Relaxed structures from a DFT study of interstitial H in amorphous Ga-Zn oxide (Ga:Zn = 1:2)

They can include metastable forms and reference structures, such as a clean host or a free molecule. Learned potentials proposed many of the starting structures, and made any amorphous part.

A periodic cell (Ga24HO84Zn48, charge +1), relaxed in r2SCAN:
157
Lattice="12.5606 0 0 0 12.5606 0 0 0 12.5606" pbc="T T T"
O 3.03 3.332 0.089
Zn 7.918 7.297 0.198
Zn 3.887 10.017 0.34
Zn 5.3 0.23 0.484
O 2.018 10.718 0.472
Ga 5.909 4.903 0.648
O 11.982 3.757 0.715
Zn 1.297 4.228 0.799
O 9.424 8.226 1.003
Ga 8.145 11.762 1.016
O 0.277 0.345 1.072
O 3.635 0.96 1.211
Zn 0.988 9.271 1.284
O 6.913 0.512 1.436
Zn 2.938 6.462 1.358
Ga 11.377 11.77 1.351
O 6.841 6.217 1.605
O 11.633 9.946 1.569
O 3.791 8.127 1.651
O 7.291 10.287 1.713
Zn 2.241 12.2 1.736
Zn 12.493 2.059 1.752
Ga 3.59 2.712 1.827
O 5.399 3.589 1.833
O 9.685 12.234 1.871
Zn 5.673 7.789 1.955
O 4.235 10.793 2.127
O 1.654 2.951 2.321
Zn 11.119 4.504 2.272
Zn 10.302 7.319 2.355
O 2.046 5.673 2.89
Ga 5.872 10.528 2.864
Zn 8.224 9.141 2.953
O 11.289 2.644 3.103
O 11.579 6.216 3.136
O 1.192 8.791 3.102
Zn 3.111 9.286 3.095
O 9.279 4.572 3.21
Zn 6.872 0.804 3.325
Zn 7.796 5.876 3.312
Zn 12 9.735 3.484
Zn 9.416 2.732 3.617
O 6.102 8.8 3.577
O 11.796 11.748 3.565
O 3.782 3.234 3.71
Ga 5.574 3.663 3.721
O 8.848 7.481 3.708
O 2.274 12.33 3.662
Ga 2.158 4.075 3.771
Zn 0.803 6.978 3.768
Zn 9.821 11.939 3.88
O 8.791 1.085 4.232
O 6.034 11.781 4.201
O 6.392 5.132 4.444
O 8.729 10.426 4.371
O 6.163 2.132 4.499
Zn 3.948 11.828 4.559
Ga 0.725 12.177 4.587
Zn 10.289 5.615 4.704
Zn 12.214 2.687 4.765
O 3.591 9.882 4.835
O 11.287 9.011 5.036
O 1.388 3.601 5.332
Zn 9.41 8.539 5.416
Zn 5.111 8.782 5.364
O 0.354 1.111 5.598
O 11.258 4.159 5.552
O 4.452 6.989 5.591
Zn 7.32 10.948 5.629
O 1.029 6.844 5.655
Zn 8.05 1.351 5.931
O 0.944 10.845 5.9
Ga 5.882 5.993 6.02
Zn 0.408 5.113 6.095
Zn 5.118 1.689 6.179
O 9.925 6.744 6.192
Zn 2.397 9.767 6.346
O 4.257 12.506 6.346
Ga 11.931 10.025 6.395
Zn 2.753 6.944 6.523
Zn 1.916 1.901 6.574
O 5.878 10.038 6.736
O 10.996 11.602 6.736
O 7.125 7.071 6.882
O 8.696 4.353 7.045
O 8.755 9.504 7.009
O 8.133 12.272 7.011
O 6.812 2.057 7.136
O 3.615 2.521 7.098
Zn 11.849 0.704 7.29
O 5.547 4.686 7.343
Zn 10.605 3.92 7.359
Ga 8.636 6.177 7.547
Zn 11.376 7.096 7.507
O 2.985 8.577 7.588
Ga 9.427 11.108 7.573
Ga 4.943 11.406 7.636
O 2.566 5.325 7.703
Zn 7.133 8.872 7.821
Ga 7.192 3.713 7.932
O 12.171 5.273 7.919
O 11.931 8.918 7.861
O 10.653 2.091 7.961
Ga 3.848 4.056 7.984
O 1.029 1.032 8.176
Zn 7.457 0.891 8.767
O 9.858 6.795 8.764
Ga 1.149 5.386 8.927
O 6.082 12.121 8.954
O 7.468 5.359 9.105
O 3.609 11.379 9.05
Zn 1.785 12.057 9.154
Zn 5.638 5.733 9.293
O 10.132 10.878 9.281
Zn 3.019 8.153 9.399
Ga 11.582 9.698 9.491
O 7.274 2.791 9.558
Zn 0.943 2.229 9.709
H 5.967 8.429 9.738
O 6.688 9.095 9.668
Ga 10.203 2.077 9.751
O 4.405 4.162 9.785
O 1.424 6.996 9.792
O 4.749 7.235 9.855
O 0.583 10.627 9.88
O 9.025 0.718 10.026
O 1.459 4.02 10.115
Ga 4.823 12.097 10.286
O 9.773 3.739 10.433
Ga 10.157 6.833 10.532
Zn 5.68 2.826 10.649
O 11.793 2.013 10.741
Ga 8.127 4.523 10.664
O 10.703 8.619 10.718
O 1.733 0.682 10.82
Ga 9.616 11.748 10.826
O 4.817 1.187 11.171
Zn 3.095 4.676 11.213
O 11.647 5.906 11.153
Zn 1.565 9.862 11.3
Zn 11.449 3.972 11.437
O 3.294 8.797 11.357
Zn 6.76 9.929 11.436
O 8.745 6.143 11.489
Ga 0.631 6.845 11.452
Zn 0.001 0.336 11.596
Ga 4.661 7.539 11.668
O 6.705 4.104 11.797
O 8.236 11.123 11.845
O 5.187 11.157 11.848
Zn 2.994 1.545 11.889
O 11.084 11.674 11.949
O 0.388 8.468 12.223
O 1.798 5.84 12.448
O 4.448 5.88 12.527
O 6.18 8.288 12.456
Zn 10.904 9.056 12.557

A periodic cell (Ga24HO84Zn48, charge +1), relaxed in HSE06:
157
Lattice="12.5606 0 0 0 12.5606 0 0 0 12.5606" pbc="T T T"
O 3.019 3.345 0.112
Zn 7.92 7.301 0.196
Zn 3.886 10.03 0.329
Zn 5.312 0.254 0.464
O 2.019 10.724 0.47
Ga 5.913 4.904 0.648
O 12.001 3.782 0.735
Zn 1.306 4.294 0.899
O 9.437 8.207 0.986
Ga 8.143 11.765 1.021
O 0.258 0.343 1.082
O 3.645 0.966 1.209
Zn 2.955 6.47 1.315
Zn 0.973 9.294 1.272
Ga 11.367 11.763 1.341
O 6.915 0.512 1.438
O 6.84 6.22 1.601
O 11.628 9.949 1.573
Zn 12.493 2.07 1.744
O 3.793 8.121 1.657
O 7.296 10.296 1.726
Zn 2.247 12.21 1.742
Ga 3.592 2.715 1.824
O 5.412 3.589 1.829
Zn 5.674 7.798 1.942
O 9.684 12.232 1.868
O 4.232 10.786 2.123
O 1.659 2.896 2.34
Zn 11.095 4.498 2.277
Zn 10.276 7.325 2.372
O 1.973 5.591 2.765
Ga 5.865 10.536 2.856
Zn 8.195 9.155 2.999
O 11.284 2.638 3.104
O 11.559 6.211 3.13
O 1.194 8.778 3.079
Zn 3.108 9.291 3.087
O 9.267 4.569 3.209
Zn 6.864 0.801 3.332
Zn 7.789 5.874 3.308
Zn 12.034 9.746 3.496
Zn 9.415 2.722 3.594
O 6.1 8.812 3.567
O 11.797 11.744 3.581
O 3.785 3.279 3.683
Ga 5.578 3.669 3.712
Zn 0.8 6.951 3.702
O 8.833 7.486 3.716
O 2.267 12.315 3.671
Ga 2.144 4.054 3.759
Zn 9.82 11.943 3.874
O 8.778 1.088 4.233
O 6.029 11.776 4.197
O 6.395 5.126 4.449
O 8.729 10.437 4.39
O 6.14 2.135 4.488
Zn 3.946 11.82 4.57
Ga 0.721 12.18 4.597
Zn 10.29 5.612 4.707
Zn 12.214 2.686 4.762
O 3.591 9.875 4.831
O 11.289 9.023 5.04
O 1.386 3.595 5.321
Zn 9.422 8.538 5.428
Zn 5.113 8.785 5.36
O 0.348 1.11 5.603
O 11.26 4.157 5.552
O 1.096 6.79 5.566
O 4.481 6.985 5.584
Zn 7.316 10.955 5.639
Zn 8.063 1.339 5.944
O 0.935 10.838 5.898
Ga 5.893 5.982 6.026
Zn 0.411 5.114 6.084
Zn 5.122 1.697 6.185
O 9.917 6.738 6.199
Zn 2.389 9.754 6.33
O 4.272 12.507 6.35
Ga 11.922 10.032 6.401
Zn 2.775 6.928 6.501
Zn 1.912 1.901 6.585
O 5.874 10.042 6.742
O 10.998 11.601 6.767
O 7.122 7.058 6.902
O 8.757 9.504 7.019
O 8.142 12.267 7.022
O 6.822 2.062 7.13
O 3.614 2.529 7.094
O 8.696 4.351 7.061
Zn 11.849 0.712 7.3
O 5.551 4.681 7.349
Zn 10.61 3.925 7.355
Zn 11.35 7.104 7.529
Ga 8.631 6.168 7.553
O 2.963 8.559 7.574
Ga 9.428 11.1 7.587
Ga 4.947 11.415 7.642
O 2.582 5.327 7.7
Zn 7.13 8.873 7.82
Ga 7.195 3.708 7.942
O 12.186 5.297 7.901
O 11.919 8.925 7.863
O 10.672 2.111 7.989
Ga 3.851 4.054 7.987
O 1.03 1.032 8.18
Zn 7.458 0.89 8.771
O 9.846 6.776 8.775
Ga 1.159 5.393 8.909
O 3.611 11.398 9.048
O 6.079 12.126 8.958
O 7.464 5.342 9.117
Zn 1.781 12.063 9.175
Zn 5.633 5.721 9.296
O 10.124 10.868 9.295
Zn 3.036 8.124 9.382
Ga 11.584 9.704 9.494
O 7.271 2.778 9.556
Zn 0.926 2.225 9.717
H 5.979 8.43 9.741
O 6.693 9.096 9.668
Ga 10.202 2.084 9.771
O 4.401 4.159 9.786
O 1.424 6.994 9.783
O 4.774 7.243 9.852
O 0.587 10.617 9.884
O 9.039 0.714 10.02
O 1.469 4.017 10.071
Ga 4.819 12.108 10.283
O 9.759 3.724 10.479
Ga 10.158 6.834 10.536
Zn 5.685 2.834 10.648
Ga 8.127 4.53 10.677
O 10.717 8.611 10.712
O 1.728 0.697 10.833
O 11.787 2.024 10.759
Ga 9.614 11.75 10.83
O 11.647 5.907 11.146
O 4.811 1.195 11.166
Zn 3.064 4.656 11.209
Zn 1.567 9.842 11.304
Ga 0.631 6.84 11.437
O 3.305 8.793 11.352
Zn 6.758 9.945 11.427
Zn 11.441 3.978 11.466
O 8.745 6.149 11.484
Zn 12.556 0.356 11.617
Ga 4.675 7.545 11.659
O 6.712 4.103 11.805
O 8.234 11.139 11.849
O 5.186 11.171 11.839
Zn 2.995 1.561 11.897
O 11.079 11.681 11.948
O 0.389 8.453 12.223
O 1.808 5.84 12.414
O 4.469 5.891 12.521
O 6.184 8.299 12.452
Zn 10.91 9.038 12.559

A periodic cell (Ga24HO84Zn48, net moment 1 μB), relaxed in r2SCAN:
157
Lattice="12.5606 0 0 0 12.5606 0 0 0 12.5606" pbc="T T T"
O 1.623 6.063 0.131
Zn 1.317 4.178 0.176
Zn 7.969 7.269 0.249
O 4.432 5.898 0.294
Zn 3.915 10.026 0.437
O 11.966 3.743 0.506
O 2.069 10.725 0.503
Zn 5.24 0.181 0.616
Ga 5.988 4.901 0.707
O 0.202 0.34 1.014
O 9.482 8.203 1.005
Ga 8.113 11.707 1.008
O 3.548 1.037 1.107
Zn 0.946 9.282 1.243
Ga 11.328 11.791 1.448
O 6.896 0.438 1.512
Zn 2.825 6.53 1.542
Zn 0.01 2.144 1.555
O 6.941 6.197 1.644
O 3.823 8.223 1.613
O 11.62 9.96 1.625
Ga 3.583 2.816 1.673
O 7.355 10.192 1.725
Zn 2.13 12.311 1.652
O 5.47 3.525 1.783
O 9.619 12.231 1.934
Zn 5.707 7.75 1.963
O 1.668 3.189 2.072
Zn 11.217 4.494 2.147
O 4.326 10.898 2.224
Zn 10.388 7.262 2.318
Zn 8.36 9.108 2.93
Ga 5.971 10.489 2.892
O 11.356 2.643 2.97
O 11.664 6.166 3.126
O 1.201 8.787 3.074
Zn 3.095 9.329 3.119
O 9.344 4.568 3.184
O 2.223 5.904 3.242
Zn 7.021 0.845 3.426
Zn 7.851 5.858 3.389
Zn 12.001 9.736 3.513
O 3.749 3.265 3.567
Ga 2.148 4.147 3.649
O 6.135 8.741 3.575
O 11.812 11.752 3.596
O 2.244 12.309 3.589
Zn 9.527 2.754 3.701
Ga 5.541 3.687 3.672
O 8.951 7.457 3.706
Zn 0.783 7.055 3.971
Zn 9.845 11.987 3.956
O 6.2 11.769 4.183
O 6.2 2.209 4.448
O 6.296 5.217 4.381
O 8.882 10.361 4.385
Zn 3.988 11.833 4.373
O 8.926 1.141 4.453
Zn 12.254 2.618 4.638
Ga 0.768 12.124 4.619
Zn 10.388 5.548 4.668
O 3.651 9.879 4.857
O 11.435 8.956 5.098
O 1.372 3.576 5.191
Zn 5.152 8.69 5.308
Zn 9.524 8.497 5.417
O 11.215 3.992 5.532
Zn 7.441 10.982 5.55
O 0.364 1.085 5.586
O 4.377 6.996 5.803
O 0.848 6.803 5.893
Ga 5.835 5.96 6.048
O 1.077 10.825 5.956
Zn 5.243 1.736 6.111
Zn 0.42 4.952 6.146
O 4.365 12.549 6.143
O 10.015 6.672 6.161
Zn 8.635 1.434 6.365
Zn 1.935 1.916 6.495
Zn 2.686 9.923 6.55
Ga 12.075 9.991 6.455
O 6.062 9.96 6.578
Zn 2.638 6.923 6.686
O 11.059 11.553 6.713
O 7.15 7.049 6.805
O 3.635 2.529 6.917
O 8.655 4.341 7.037
O 8.171 12.17 7.048
O 8.903 9.377 7.07
O 6.923 1.99 7.154
O 5.516 4.54 7.208
Zn 11.788 0.727 7.252
Ga 4.941 11.272 7.309
Zn 10.544 3.885 7.353
Zn 11.495 7.066 7.448
Ga 8.675 6.175 7.49
Ga 9.497 11.021 7.555
O 10.233 1.928 7.742
O 2.848 8.54 7.803
Zn 7.197 8.885 7.81
Ga 7.102 3.742 7.894
O 12.118 5.094 7.931
O 2.471 5.188 7.862
Ga 3.879 3.983 7.98
O 11.979 8.926 7.95
O 0.935 1.17 8.146
Zn 7.284 0.712 8.662
O 9.929 6.759 8.715
O 5.79 11.999 8.84
O 7.404 5.467 9.019
Ga 1.026 5.242 9.064
H 3.362 10.525 9.168
Zn 1.53 12.242 9.226
O 10.159 10.996 9.276
O 7.318 2.897 9.547
Zn 3 7.808 9.523
Ga 11.54 9.748 9.54
Zn 6.31 6.891 9.581
O 6.689 8.747 9.642
Ga 9.906 1.991 9.658
O 4.139 3.571 9.743
Zn 0.637 2.228 9.778
O 3.175 11.266 9.777
O 1.285 6.88 9.855
O 8.709 0.653 10.04
O 0.426 10.812 10.03
O 4.484 6.58 10.225
O 9.745 3.726 10.321
O 0.765 4.009 10.421
Ga 4.834 11.982 10.391
O 11.486 1.52 10.452
Ga 8.041 4.531 10.545
Ga 10.05 6.952 10.497
Zn 5.71 2.721 10.579
O 10.52 8.739 10.702
Ga 9.505 11.746 10.826
O 1.591 0.836 10.879
O 4.9 1.072 11.213
Zn 3.856 4.841 11.152
Zn 1.684 9.976 11.25
Zn 11.386 4.154 11.257
O 11.459 6.117 11.349
O 3.317 8.773 11.312
Zn 6.752 9.747 11.315
O 8.59 6.204 11.352
Zn 12.424 0.112 11.512
Ga 0.527 6.944 11.545
Zn 3.063 1.655 11.689
O 6.575 4.195 11.705
O 8.149 11.039 11.83
Ga 4.559 7.518 11.872
O 5.255 11.042 11.918
O 10.905 11.525 12.045
O 0.341 8.671 12.093
O 3.161 3.453 12.439
O 6.187 8.2 12.467
Zn 10.843 9.242 12.523

A periodic cell (Ga24HO84Zn48, net moment 1 μB), relaxed in HSE06:
157
Lattice="12.5606 0 0 0 12.5606 0 0 0 12.5606" pbc="T T T"
Zn 10.918 9.039 0
Zn 7.96 7.251 0.247
Zn 1.308 4.143 0.323
O 4.488 5.909 0.261
Zn 3.92 10.031 0.388
O 11.975 3.73 0.54
O 2.064 10.724 0.482
Zn 5.283 0.223 0.561
Ga 5.994 4.884 0.704
O 9.502 8.127 0.993
Ga 8.123 11.698 1.008
O 0.213 0.352 1.063
O 3.581 1.018 1.133
Zn 0.975 9.307 1.263
Zn 2.874 6.492 1.449
Ga 11.319 11.781 1.358
O 6.913 0.433 1.507
Zn 12.548 2.129 1.647
O 6.922 6.197 1.648
O 3.798 8.203 1.603
O 11.628 9.972 1.573
Ga 3.599 2.786 1.712
O 7.357 10.2 1.735
Zn 2.174 12.283 1.672
O 5.475 3.528 1.803
Zn 5.682 7.753 1.938
O 9.637 12.216 1.911
O 1.659 3.127 2.128
Zn 11.171 4.481 2.16
O 4.298 10.857 2.183
Zn 10.326 7.245 2.384
Ga 5.94 10.507 2.858
O 11.326 2.651 3.017
Zn 8.264 9.121 3.029
O 2.15 5.857 3.085
O 11.638 6.149 3.13
O 1.198 8.808 3.085
Zn 3.107 9.328 3.109
O 9.317 4.571 3.192
Zn 6.996 0.839 3.427
Zn 7.823 5.856 3.386
Zn 12.011 9.761 3.488
O 3.752 3.3 3.573
O 6.122 8.76 3.551
O 11.82 11.744 3.611
O 2.256 12.302 3.61
Zn 9.495 2.753 3.701
Ga 5.546 3.687 3.682
Ga 2.14 4.146 3.653
O 8.902 7.465 3.739
Zn 0.789 7.046 3.9
Zn 9.855 11.988 3.925
O 6.154 11.767 4.166
O 8.905 1.135 4.443
O 6.16 2.193 4.445
O 6.31 5.19 4.415
O 8.854 10.398 4.409
Zn 3.989 11.834 4.421
Ga 0.769 12.122 4.62
Zn 12.259 2.635 4.669
Zn 10.373 5.546 4.685
O 3.652 9.881 4.851
O 11.401 8.969 5.06
O 1.378 3.59 5.196
Zn 5.155 8.71 5.309
Zn 9.517 8.504 5.442
O 11.216 4.008 5.542
O 0.386 1.088 5.585
Zn 7.418 11.028 5.559
O 4.4 6.992 5.742
O 0.918 6.794 5.796
O 1.053 10.814 5.947
Zn 5.235 1.754 6.142
Zn 0.417 4.989 6.12
Ga 5.827 5.947 6.064
O 4.365 0.002 6.181
O 9.971 6.667 6.177
Zn 8.629 1.414 6.362
Ga 12.05 9.978 6.425
Zn 1.954 1.894 6.519
Zn 2.664 9.927 6.532
Zn 2.666 6.931 6.64
O 6.061 9.982 6.581
O 11.057 11.54 6.74
O 7.109 7.031 6.878
O 3.632 2.533 6.994
O 6.939 2.01 7.132
O 8.643 4.343 7.066
O 8.9 9.381 7.087
O 8.178 12.176 7.068
Zn 11.8 0.712 7.23
O 5.501 4.544 7.238
Ga 4.957 11.293 7.342
Zn 10.537 3.901 7.351
Ga 8.647 6.165 7.519
Zn 11.423 7.06 7.486
Ga 9.492 11.021 7.572
O 10.275 1.939 7.747
O 2.476 5.215 7.818
O 2.895 8.536 7.758
Zn 7.19 8.912 7.818
Ga 7.09 3.739 7.915
O 12.108 5.144 7.898
O 11.937 8.902 7.905
Ga 3.866 4.01 8.027
O 0.936 1.109 8.153
Zn 7.28 0.799 8.712
O 9.888 6.746 8.746
O 5.827 12.03 8.854
Ga 1.031 5.288 8.999
O 7.379 5.43 9.057
H 3.382 10.568 9.168
O 10.153 10.939 9.295
Zn 1.484 12.188 9.287
O 7.234 2.846 9.547
Zn 6.268 6.879 9.517
Zn 3.004 7.838 9.49
Ga 11.539 9.695 9.516
Ga 9.942 2.03 9.646
O 6.681 8.734 9.641
Zn 0.748 2.265 9.701
O 4.057 3.676 9.815
O 1.255 6.938 9.778
O 3.203 11.315 9.761
O 8.794 0.666 10.019
O 0.476 10.664 9.969
O 4.455 6.606 10.189
O 9.716 3.752 10.284
O 0.848 4.039 10.328
Ga 4.842 12.02 10.379
O 11.541 1.813 10.526
Ga 10.084 6.879 10.524
Zn 5.628 2.831 10.615
Ga 8.04 4.522 10.573
O 10.602 8.663 10.718
Ga 9.528 11.747 10.823
O 1.585 0.864 10.881
O 4.888 1.103 11.207
Zn 11.449 4.02 11.219
Zn 3.547 4.932 11.211
O 11.51 6.019 11.326
O 3.336 8.782 11.309
Zn 6.764 9.76 11.297
Zn 1.645 9.9 11.274
O 8.617 6.176 11.38
Ga 0.57 6.853 11.485
Zn 12.404 0.385 11.602
Zn 3.061 1.649 11.727
O 6.654 4.132 11.768
Ga 4.599 7.52 11.818
O 8.184 11.041 11.831
O 5.279 11.07 11.891
O 10.957 11.705 11.991
O 0.388 8.52 12.184
O 1.854 5.933 12.42
O 3.145 3.421 12.517
O 6.195 8.214 12.459

A periodic cell (Ga24HO84Zn48, charge -1), relaxed in r2SCAN:
157
Lattice="12.5606 0 0 0 12.5606 0 0 0 12.5606" pbc="T T T"
Zn 1.326 4.204 0.136
O 1.541 6.104 0.214
O 4.431 5.9 0.303
Zn 7.981 7.293 0.252
O 11.966 3.751 0.502
Zn 3.939 10.028 0.492
O 2.109 10.738 0.543
Zn 5.286 0.232 0.57
Ga 5.992 4.915 0.707
O 0.191 0.322 1.024
O 9.496 8.222 1.008
Ga 8.109 11.684 1.027
O 3.572 1.041 1.114
Zn 0.963 9.292 1.188
O 6.92 0.446 1.513
Zn 0.021 2.141 1.514
Zn 2.826 6.547 1.548
Ga 11.324 11.787 1.481
O 6.958 6.199 1.645
O 11.64 9.952 1.635
Ga 3.59 2.824 1.653
O 3.845 8.223 1.653
O 7.342 10.167 1.739
Zn 2.131 12.332 1.661
O 5.485 3.525 1.768
Zn 5.721 7.749 1.989
O 9.607 12.19 1.978
O 1.679 3.187 2.052
Zn 11.226 4.479 2.151
Zn 10.408 7.264 2.302
O 4.31 10.879 2.336
Zn 8.377 9.099 2.934
Ga 5.981 10.472 2.934
O 11.375 2.624 2.96
O 1.198 8.75 3.031
O 11.663 6.154 3.122
O 9.358 4.548 3.192
Zn 3.083 9.302 3.155
O 2.246 5.888 3.252
Zn 7.056 0.836 3.433
Zn 7.874 5.846 3.385
Zn 12.037 9.711 3.521
O 3.767 3.26 3.554
Ga 2.155 4.127 3.638
O 6.139 8.724 3.619
O 11.802 11.73 3.621
O 2.214 12.332 3.603
Zn 9.558 2.744 3.738
Ga 5.559 3.684 3.653
O 8.972 7.442 3.697
Zn 0.788 7.027 3.95
Zn 9.841 11.955 3.997
O 6.295 11.757 4.185
O 6.26 2.231 4.435
O 6.319 5.207 4.371
O 8.889 10.319 4.416
Zn 3.949 11.793 4.369
O 8.96 1.129 4.49
Zn 12.258 2.584 4.632
Ga 0.752 12.119 4.643
Zn 10.402 5.547 4.672
O 3.602 9.846 4.906
O 11.439 8.959 5.117
O 1.372 3.547 5.174
Zn 5.113 8.677 5.341
Zn 9.526 8.499 5.42
O 11.201 3.959 5.525
O 0.347 1.072 5.626
Zn 7.427 10.942 5.584
O 4.372 6.943 5.761
O 0.812 6.75 5.868
Ga 5.847 5.946 6.036
O 1.058 10.807 5.96
Zn 5.279 1.733 6.075
O 4.456 12.556 6.063
Zn 0.412 4.902 6.154
O 10.022 6.675 6.162
Zn 8.642 1.413 6.396
Zn 1.929 1.909 6.52
Ga 12.055 10.002 6.478
Zn 2.627 6.799 6.646
Zn 2.615 9.823 6.603
O 6.004 9.969 6.614
O 11.036 11.562 6.739
O 7.147 7.051 6.798
O 3.653 2.495 6.894
O 8.657 4.353 7.034
O 8.876 9.373 7.077
O 8.147 12.151 7.073
O 6.927 1.981 7.18
O 5.526 4.528 7.204
Zn 11.793 0.715 7.322
Ga 4.898 11.317 7.324
Zn 10.54 3.877 7.356
Zn 11.516 7.078 7.443
Ga 8.68 6.189 7.494
Ga 9.479 11.009 7.582
O 10.209 1.929 7.758
O 2.438 5.084 7.836
O 2.779 8.351 7.752
Zn 7.161 8.894 7.814
H 3.47 10.773 7.777
Ga 7.114 3.74 7.894
O 12.114 5.086 7.935
Ga 3.891 3.937 7.97
O 11.973 8.953 7.988
O 0.941 1.197 8.184
Zn 7.233 0.65 8.663
O 9.946 6.764 8.714
O 5.713 12.005 8.873
O 7.42 5.491 9.011
Ga 1.029 5.234 9.072
O 10.123 11.005 9.299
Zn 1.67 12.34 9.293
Zn 3.005 7.897 9.537
O 7.357 2.934 9.558
Zn 6.312 6.9 9.578
Ga 11.556 9.806 9.582
Ga 9.841 1.999 9.672
O 4.185 3.537 9.727
O 6.698 8.752 9.654
Zn 0.536 2.242 9.824
O 1.34 6.844 9.881
O 3.062 11.309 10.03
O 8.643 0.655 10.056
O 0.354 10.956 10.082
O 4.508 6.562 10.222
O 9.749 3.739 10.349
O 11.408 1.437 10.422
O 0.726 4.028 10.446
Ga 4.704 11.929 10.421
Ga 8.047 4.561 10.544
Ga 10.057 6.992 10.495
Zn 5.754 2.681 10.578
O 10.504 8.774 10.705
Ga 9.474 11.765 10.844
O 1.512 0.971 10.968
Zn 3.927 4.824 11.124
O 4.926 1.066 11.231
Zn 1.84 10.163 11.179
Zn 11.37 4.23 11.275
Zn 6.723 9.763 11.324
O 8.605 6.223 11.355
O 11.471 6.181 11.36
O 3.329 8.728 11.352
Zn 12.404 0.025 11.464
Ga 0.554 7.011 11.544
Zn 3.084 1.654 11.68
O 6.568 4.22 11.694
O 8.133 11.033 11.847
Ga 4.585 7.503 11.866
O 0.388 8.765 12.002
O 5.265 11.041 11.973
O 10.848 11.514 12.089
O 3.176 3.478 12.422
O 6.203 8.192 12.477
Zn 10.855 9.287 12.516

A periodic cell (Ga24HO84Zn48, charge -1), relaxed in HSE06:
157
Lattice="12.5606 0 0 0 12.5606 0 0 0 12.5606" pbc="T T T"
Zn 1.317 4.207 0.175
O 1.562 6.1 0.183
Zn 7.983 7.282 0.249
O 4.449 5.899 0.287
Zn 5.299 0.244 0.543
O 11.96 3.75 0.508
Zn 3.934 10.027 0.469
O 2.107 10.744 0.535
Ga 5.997 4.908 0.707
O 0.18 0.318 1.03
O 9.511 8.193 0.976
Ga 8.114 11.681 1.032
O 3.58 1.042 1.111
Zn 0.953 9.309 1.173
O 6.922 0.44 1.512
Zn 0.001 2.136 1.523
Zn 2.842 6.538 1.525
Ga 11.319 11.776 1.466
O 6.951 6.196 1.644
O 3.85 8.214 1.637
O 11.637 9.952 1.638
Ga 3.587 2.818 1.653
Zn 2.142 12.33 1.667
O 5.479 3.532 1.773
O 7.351 10.175 1.755
Zn 5.72 7.752 1.974
O 9.613 12.193 1.972
O 1.674 3.168 2.058
Zn 11.21 4.477 2.154
Zn 10.383 7.278 2.319
O 4.298 10.862 2.313
Ga 5.964 10.484 2.912
O 11.371 2.628 2.972
O 1.206 8.75 3.013
Zn 8.309 9.104 3.016
O 11.652 6.156 3.112
Zn 3.086 9.313 3.137
O 9.351 4.55 3.192
O 2.252 5.86 3.211
Zn 7.037 0.834 3.433
Zn 7.865 5.837 3.379
O 3.765 3.255 3.543
Zn 12.073 9.723 3.527
Ga 2.157 4.114 3.635
O 6.145 8.738 3.603
O 11.808 11.727 3.632
O 2.216 12.318 3.613
Zn 9.553 2.738 3.719
Ga 5.551 3.681 3.653
O 8.959 7.443 3.709
Zn 0.807 7.01 3.905
Zn 9.845 11.958 3.986
O 6.259 11.757 4.174
O 6.242 2.229 4.432
O 6.318 5.193 4.377
O 8.871 10.345 4.444
Zn 3.949 11.79 4.394
O 8.95 1.133 4.487
Zn 12.262 2.599 4.643
Zn 10.407 5.559 4.671
Ga 0.753 12.123 4.651
O 3.609 9.84 4.898
O 11.434 8.978 5.115
O 1.375 3.555 5.173
Zn 5.122 8.68 5.336
Zn 9.538 8.504 5.439
O 11.211 3.978 5.528
O 0.348 1.076 5.622
Zn 7.405 10.975 5.589
O 4.396 6.941 5.75
O 0.867 6.745 5.811
Ga 5.853 5.933 6.041
O 1.053 10.805 5.959
Zn 5.279 1.738 6.088
Zn 0.412 4.929 6.142
O 4.466 12.555 6.085
O 10.015 6.673 6.175
Zn 8.646 1.414 6.399
Zn 1.926 1.925 6.53
Ga 12.053 10.002 6.481
Zn 2.648 6.798 6.632
Zn 2.614 9.818 6.591
O 6.006 9.974 6.616
O 7.14 7.038 6.818
O 11.044 11.558 6.765
O 3.655 2.505 6.906
O 8.654 4.353 7.044
O 8.887 9.373 7.095
O 8.157 12.153 7.078
O 6.936 1.984 7.183
O 5.53 4.526 7.214
Zn 11.799 0.719 7.322
Zn 10.541 3.888 7.349
Ga 4.9 11.313 7.337
Ga 8.669 6.181 7.502
Zn 11.473 7.085 7.491
Ga 9.482 11.008 7.586
O 2.793 8.347 7.743
O 10.219 1.94 7.763
O 2.446 5.085 7.843
Zn 7.166 8.9 7.812
H 3.474 10.764 7.79
Ga 7.117 3.738 7.907
O 12.117 5.12 7.925
Ga 3.896 3.941 7.98
O 11.968 8.957 7.991
O 0.946 1.201 8.181
Zn 7.236 0.65 8.666
O 9.917 6.755 8.732
O 5.717 12.001 8.878
O 7.416 5.473 9.024
Ga 1.028 5.24 9.061
O 10.112 10.997 9.307
Zn 1.659 12.338 9.3
Zn 3.013 7.88 9.527
O 7.353 2.923 9.561
Zn 6.315 6.895 9.575
Ga 11.55 9.809 9.584
Ga 9.848 1.995 9.675
O 4.187 3.553 9.738
O 6.706 8.745 9.651
Zn 0.539 2.235 9.826
O 1.341 6.843 9.874
O 3.066 11.314 10.018
O 8.655 0.653 10.053
O 0.348 10.952 10.086
O 4.512 6.569 10.223
O 11.411 1.436 10.42
O 9.748 3.724 10.361
O 0.713 4.03 10.417
Ga 4.7 11.933 10.414
Ga 10.052 6.989 10.508
Zn 5.751 2.697 10.589
Ga 8.053 4.547 10.551
O 10.51 8.766 10.697
Ga 9.472 11.762 10.846
O 1.515 0.97 10.968
Zn 3.901 4.836 11.13
O 4.92 1.068 11.22
Zn 1.844 10.166 11.172
Zn 11.377 4.23 11.273
O 11.476 6.179 11.348
O 3.338 8.729 11.348
Zn 6.724 9.767 11.316
O 8.608 6.208 11.356
Zn 12.399 0.033 11.468
Ga 0.556 7.005 11.533
Zn 3.084 1.66 11.685
O 6.597 4.197 11.717
Ga 4.591 7.508 11.861
O 8.131 11.044 11.852
O 0.384 8.752 11.999
O 5.266 11.047 11.958
O 10.842 11.515 12.087
O 3.165 3.479 12.435
O 6.206 8.192 12.47
Zn 10.856 9.268 12.515
